Relaxed surfaces of CrMoO3 (R3c)

Miller indices refer to the conventional cell with roughly a = 5.1 Å, c = 14.2 Å. A slab's termination, or an adsorbate's site, needn't be the most stable one. Unless it was free, the lattice is the bulk crystal's, which may come from another functional.

A (0001) slab (6 Cr, 6 Mo and 18 O atoms), relaxed in r2SCAN+U with the first 12 atoms held:
30
Lattice="5.1696 0 0 -2.5848 4.477 0 0 0 28.2258" pbc="T T F"
Cr 0 0 11.558
Mo 0 2.985 11.979
O 3.592 0.129 12.905
O 0.9 1.302 12.905
O 3.262 3.047 12.905
Cr 2.585 1.492 13.903
Mo 0 0 14.323
O 1.908 0.062 15.25
O 4.162 1.621 15.25
O 1.685 2.794 15.25
Cr 0 2.985 16.247
Mo 2.585 1.492 16.667
Mo 0 0 7.789
O 0.928 1.646 8.218
O -1.623 2.85 8.218
O 0.695 4.458 8.218
Cr 0 2.985 9.284
Mo 2.585 1.492 9.518
O -0.715 1.545 10.556
O 1.604 3.086 10.556
O -0.889 4.324 10.556
O 0.685 1.539 17.587
O -1.595 3.114 17.587
O 0.91 4.301 17.587
Cr 0 0 18.678
Mo 0 2.985 18.964
O 1.575 0.077 19.92
O 4.315 1.326 19.92
O 1.864 3.074 19.92
Cr 2.585 1.492 20.331

A (11-20) slab (8 Cr, 8 Mo and 24 O atoms, net moment 4 μB), relaxed in r2SCAN+U:
40
Lattice="5.5581 0 0 0.7498 7.5535 0 0 0 24.3497" pbc="T T F"
O 5.639 1.754 7.464
O 4.031 4.45 7.552
O 2.53 6.866 7.659
Cr 2.105 4.912 8.203
Mo 4.254 2.678 8.262
Cr 1.639 1.061 8.357
Mo 4.429 6.369 8.358
O 2.195 2.985 8.891
O 3.593 0.811 9.157
O 0.57 5.539 9.324
O 0.824 0.766 10.039
O 3.495 5.624 9.987
O 4.882 3.06 10.17
Mo 1.355 2.639 10.835
Cr 4.534 1.144 10.883
Cr 5.013 4.946 10.914
Mo 1.761 6.39 10.87
O 5.375 6.858 11.589
O 1.309 4.525 11.753
O 2.977 1.799 11.904
O 0.197 1.799 12.446
O 4.088 4.525 12.597
O 2.596 6.858 12.761
Cr 2.234 4.946 13.435
Cr 1.755 1.144 13.467
Mo 4.134 2.639 13.515
Mo 4.54 6.39 13.479
O 2.103 3.06 14.18
O 3.603 0.766 14.31
O 0.716 5.624 14.363
O 3.349 5.539 15.026
O 0.814 0.811 15.192
O 4.974 2.985 15.459
Cr 4.419 1.061 15.992
Mo 1.65 6.369 15.992
Mo 1.475 2.678 16.088
Cr 4.884 4.912 16.147
O 5.309 6.866 16.69
O 1.252 4.45 16.797
O 2.86 1.754 16.886

A (01-12) slab (6 Cr, 6 Mo and 18 O atoms), relaxed in r2SCAN+U with the first 10 atoms held:
30
Lattice="5.1696 0 0 0 5.5581 0 0 0 24.438" pbc="T T F"
O 1.685 1.596 11.067
O 0.9 4.375 11.067
Cr 0 2.54 11.441
Cr 2.585 5.319 11.441
O 4.162 0.966 12.056
O 3.592 3.745 12.056
Mo 2.585 2.093 12.926
Mo 0 4.872 12.926
O 1.908 0.129 13.371
O 0.677 2.908 13.371
O 3.511 1.113 7.333
O 4.243 3.892 7.333
Cr 5.039 2.137 7.78
Cr 2.716 4.916 7.78
O 1.016 0.569 8.211
O 1.569 3.348 8.211
Mo 2.558 1.706 9.103
Mo 0.027 4.485 9.103
O 4.474 2.527 9.605
O 3.281 5.306 9.605
O 3.466 1.98 14.859
O 4.289 4.759 14.859
Cr 2.572 0.14 15.254
Cr 0.013 2.919 15.254
O 1.003 1.343 15.868
O 1.582 4.122 15.868
Mo 2.654 2.468 16.675
Mo 5.101 5.247 16.675
O 3.26 0.521 17.076
O 4.495 3.3 17.076

A (10-14) slab (8 Cr, 8 Mo and 24 O atoms, net moment 4 μB), relaxed in r2SCAN+U with the first 16 atoms held:
40
Lattice="5.1696 0 0 0 7.5906 0 0 0 24.9172" pbc="T T F"
O 1.908 2.993 11.018
O 3.262 6.788 11.018
Cr 2.585 1.036 11.194
Cr 2.585 4.831 11.194
Mo 0 2.469 11.785
Mo 0 6.265 11.785
O 0.9 0.57 12.096
O 4.27 4.365 12.096
O 3.592 1.492 12.821
O 1.577 5.288 12.821
O 0.677 2.718 13.784
O 4.492 6.514 13.784
Cr 0 0.762 13.96
Cr 0 4.557 13.96
Mo 2.585 2.195 14.551
Mo 2.585 5.99 14.551
O 3.577 2.085 7.608
O 1.593 5.88 7.608
O 0.714 3.258 8.385
O 4.456 7.054 8.385
Cr 5.059 1.376 8.522
Cr 0.11 5.171 8.522
Mo 2.497 2.788 8.948
Mo 2.673 6.583 8.948
O 1.682 0.852 9.319
O 3.488 4.648 9.319
O 4.097 1.839 10.107
O 1.072 5.634 10.107
O 1.677 0.287 14.752
O 3.493 4.083 14.752
O 4.174 1.223 15.648
O 0.996 5.018 15.648
O 1.898 2.417 16.642
O 3.272 6.212 16.642
Cr 2.563 0.496 16.754
Cr 2.607 4.292 16.754
Mo 5.13 2.112 17.208
Mo 0.04 5.907 17.208
O 0.809 0.116 17.578
O 4.36 3.911 17.578
